Relaxed structures: Fm-3m LiI(100) on P63/mmc MoTe2(0001)

3 cells of LiI(100) on 5 of MoTe2(0001), with [001] along [1-100]; the film is strained by +2.9% and −1.0% in the plane and −0.4% along its normal. The learned potential PET-MAD placed the film on the substrate, for up to three pairs of terminations. DFT then relaxed up to 6 Å on each side of the interface, with the rest of the substrate held and the rest of the film rigid, and the same atoms of each slab alone.

The interface (21 I, 21 Li, 20 Mo and 40 Te atoms), relaxed in r2SCAN+rVV10:
102
Lattice="0 6.1415 0 -8.8645 -3.0708 0 0 0 60.48" pbc="T T F"
Te -7.097 -2.047 7.099
Te -5.324 1.024 7.099
Te -1.778 1.024 7.099
Te -3.551 4.094 7.099
Te -0.005 4.094 7.099
Mo -5.326 -1.023 8.889
Mo -7.099 2.048 8.889
Mo -3.553 2.048 8.889
Mo -0.007 2.048 8.889
Mo -1.78 5.119 8.889
Te -7.098 -2.047 10.682
Te -5.325 1.024 10.682
Te -1.779 1.024 10.682
Te -3.552 4.094 10.682
Te -0.006 4.094 10.682
Te -5.319 -1.024 14.16
Te -7.092 2.047 14.16
Te -3.546 2.047 14.16
Te 0 2.047 14.16
Te -1.773 5.118 14.16
Mo -7.092 -2.047 15.956
Mo -5.319 1.024 15.956
Mo -1.773 1.024 15.956
Mo -3.546 4.094 15.956
Mo 0 4.094 15.956
Te -5.319 -1.024 17.751
Te -7.092 2.047 17.751
Te -3.546 2.047 17.751
Te 0 2.047 17.751
Te -1.773 5.118 17.751
Te -7.092 -2.047 21.28
Te -5.319 1.024 21.28
Te -1.773 1.024 21.28
Te -3.546 4.094 21.28
Te 0 4.094 21.28
Mo -5.319 -1.024 23.075
Mo -7.092 2.047 23.075
Mo -3.546 2.047 23.075
Mo 0 2.047 23.075
Mo -1.773 5.118 23.075
Te -7.092 -2.047 24.871
Te -5.319 1.024 24.871
Te -1.773 1.024 24.871
Te -3.546 4.094 24.871
Te 0 4.094 24.871
Te -5.314 -1.011 28.333
Te -7.091 2.06 28.333
Te -3.539 2.055 28.336
Te -0.003 2.056 28.335
Te -1.772 5.123 28.341
Mo -7.091 -2.029 30.122
Mo -8.86 1.031 30.131
Mo -5.316 1.04 30.122
Mo -1.77 1.028 30.135
Mo -3.548 4.101 30.132
Te -8.863 -1.018 31.921
Te -5.32 -1 31.913
Te -3.543 2.049 31.921
Te -7.086 2.073 31.91
Te -1.771 5.11 31.921
I -7.583 0.53 35.608
I -1.676 0.582 35.618
I -4.629 3.611 35.611
Li -7.585 -2.456 35.797
Li -4.622 0.619 35.797
Li -1.672 3.681 35.787
Li -7.588 0.547 38.52
Li -1.677 0.574 38.527
Li -4.629 3.626 38.522
I -7.584 -2.531 38.626
I -4.632 0.542 38.626
I -1.675 3.625 38.625
Li -7.585 -2.523 41.574
I -7.585 0.548 41.574
Li -4.63 0.548 41.574
I -1.675 0.548 41.574
I -4.63 3.619 41.574
Li -1.675 3.618 41.574
I -7.585 -2.523 44.549
Li -7.585 0.548 44.549
I -4.63 0.548 44.549
Li -1.675 0.548 44.549
Li -4.63 3.619 44.549
I -1.675 3.618 44.549
Li -7.585 -2.523 47.524
I -7.585 0.548 47.524
Li -4.63 0.548 47.524
I -1.675 0.548 47.524
I -4.63 3.619 47.524
Li -1.675 3.618 47.524
I -7.58 -2.523 50.429
I -4.625 0.548 50.429
I -1.671 3.618 50.429
Li -7.572 0.563 50.555
Li -1.663 0.563 50.555
Li -4.617 3.634 50.555
Li -7.585 -2.514 53.217
Li -4.63 0.557 53.217
Li -1.675 3.627 53.217
I -7.584 0.548 53.472
I -1.674 0.548 53.472
I -4.629 3.619 53.472

The strained slab of Fm-3m LiI(100) alone (21 I and 21 Li atoms), relaxed in r2SCAN+rVV10:
42
Lattice="0 6.1415 0 -8.8645 -3.0708 0 0 0 32" pbc="T T F"
I -7.583 0.547 7.076
I -1.674 0.542 7.078
I -4.628 3.613 7.081
Li -7.59 -2.402 7.335
Li -4.629 0.651 7.332
Li -1.68 3.667 7.33
Li -7.587 0.558 9.986
Li -1.68 0.57 9.988
Li -4.635 3.635 9.995
I -7.583 -2.532 10.12
I -4.626 0.539 10.118
I -1.674 3.609 10.118
Li -7.585 -2.527 13.026
I -7.585 0.544 13.026
Li -4.631 0.544 13.026
I -1.676 0.544 13.026
I -4.631 3.615 13.026
Li -1.676 3.615 13.026
I -7.585 -2.527 16.001
Li -7.585 0.544 16.001
I -4.631 0.544 16.001
Li -1.676 0.544 16.001
Li -4.631 3.615 16.001
I -1.676 3.615 16.001
Li -7.585 -2.527 18.976
I -7.585 0.544 18.976
Li -4.631 0.544 18.976
I -1.676 0.544 18.976
I -4.631 3.615 18.976
Li -1.676 3.615 18.976
I -7.581 -2.527 21.881
I -4.626 0.544 21.881
I -1.671 3.614 21.881
Li -7.573 0.559 22.007
Li -1.663 0.559 22.007
Li -4.618 3.63 22.007
Li -7.585 -2.518 24.669
Li -4.63 0.553 24.669
Li -1.676 3.623 24.669
I -7.585 0.544 24.924
I -1.675 0.544 24.924
I -4.63 3.615 24.924
